Relaxed structures: Pm-3m FeCo(110) on Pm-3m ZrIr3(110)

2 cells of FeCo(110) on 1 of ZrIr3(110), with [1-10] along [001]; the film is strained by −1.4% and −1.4% in the plane and +1.6% along its normal. The learned potential PET-MAD placed the film on the substrate, for up to three pairs of terminations. DFT then relaxed up to 6 Å on each side of the interface, with the rest of the substrate held and the rest of the film rigid, and the same atoms of each slab alone.

The interface (12 Co, 12 Fe, 15 Ir and 5 Zr atoms), relaxed in r2SCAN+rVV10:
44
Lattice="3.9427 0 0 0 5.5759 0 0 0 38.4" pbc="T T F"
Zr 0.002 2.788 6.949
Ir 0.001 5.571 7.029
Ir 1.971 1.395 8.215
Ir 1.972 4.174 8.212
Ir 0 2.786 9.624
Zr 0 0 9.691
Ir 1.972 1.402 11.054
Ir 1.972 4.171 11.056
Ir 0 0 12.449
Zr 0 2.788 12.449
Ir 1.971 1.394 13.843
Ir 1.971 4.182 13.843
Zr 0 0 15.247
Ir 0 2.788 15.245
Ir 1.972 1.41 16.615
Ir 1.972 4.167 16.615
Ir 0.001 0 18.041
Zr 0.001 2.788 18.076
Ir 1.972 1.32 19.316
Ir 1.973 4.257 19.316
Co 0.005 1.397 21.284
Fe 1.977 2.788 21.28
Co 0.005 4.18 21.284
Fe 1.978 0 21.397
Fe 0.007 0 23.267
Co 1.978 1.403 23.325
Fe 0.007 2.788 23.256
Co 1.978 4.173 23.325
Fe 1.979 0 25.316
Co 0.008 1.394 25.306
Fe 1.979 2.788 25.316
Co 0.008 4.182 25.306
Fe 0.006 0 27.321
Co 1.978 1.394 27.321
Fe 0.006 2.788 27.321
Co 1.978 4.182 27.321
Fe 1.978 0 29.352
Co 0.006 1.394 29.352
Fe 1.978 2.788 29.352
Co 0.006 4.182 29.352
Fe 0.006 0 31.382
Co 1.978 1.394 31.382
Fe 0.006 2.788 31.382
Co 1.978 4.182 31.382

The slab of Pm-3m ZrIr3(110) alone (15 Ir and 5 Zr atoms), relaxed in r2SCAN+rVV10:
20
Lattice="3.9427 0 0 0 5.5759 0 0 0 25.6" pbc="T T F"
Zr 0.002 2.788 6.641
Ir 0.001 5.571 6.721
Ir 1.971 1.395 7.908
Ir 1.972 4.174 7.904
Ir 0 2.786 9.316
Zr 0 0 9.383
Ir 1.972 1.402 10.747
Ir 1.972 4.171 10.749
Ir 0 0 12.141
Zr 0 2.788 12.141
Ir 1.971 1.394 13.535
Ir 1.971 4.182 13.535
Zr 0 0 14.905
Ir 0 2.788 14.926
Ir 1.971 1.391 16.32
Ir 1.971 4.185 16.32
Ir 0 0 17.684
Zr 0 2.788 17.726
Ir 1.971 1.38 18.973
Ir 1.971 4.195 18.973

The strained slab of Pm-3m FeCo(110) alone (12 Co and 12 Fe atoms), relaxed in r2SCAN+rVV10:
24
Lattice="3.9427 0 0 0 5.5759 0 0 0 24" pbc="T T F"
Fe 1.979 0.001 6.958
Fe 1.979 2.789 6.958
Co 0.008 1.395 7.071
Co 0.008 4.183 7.071
Fe 0.007 0.001 8.976
Co 1.979 1.395 8.998
Fe 0.007 2.789 8.976
Co 1.979 4.183 8.998
Fe 1.977 0.001 11.007
Co 0.006 1.395 11.01
Fe 1.977 2.789 11.007
Co 0.006 4.183 11.01
Fe 0.006 0.001 13.015
Co 1.977 1.395 13.015
Fe 0.006 2.789 13.015
Co 1.977 4.183 13.015
Fe 1.977 0.001 15.046
Co 0.006 1.395 15.046
Fe 1.977 2.789 15.046
Co 0.006 4.183 15.046
Fe 0.006 0.001 17.077
Co 1.977 1.395 17.077
Fe 0.006 2.789 17.077
Co 1.977 4.183 17.077
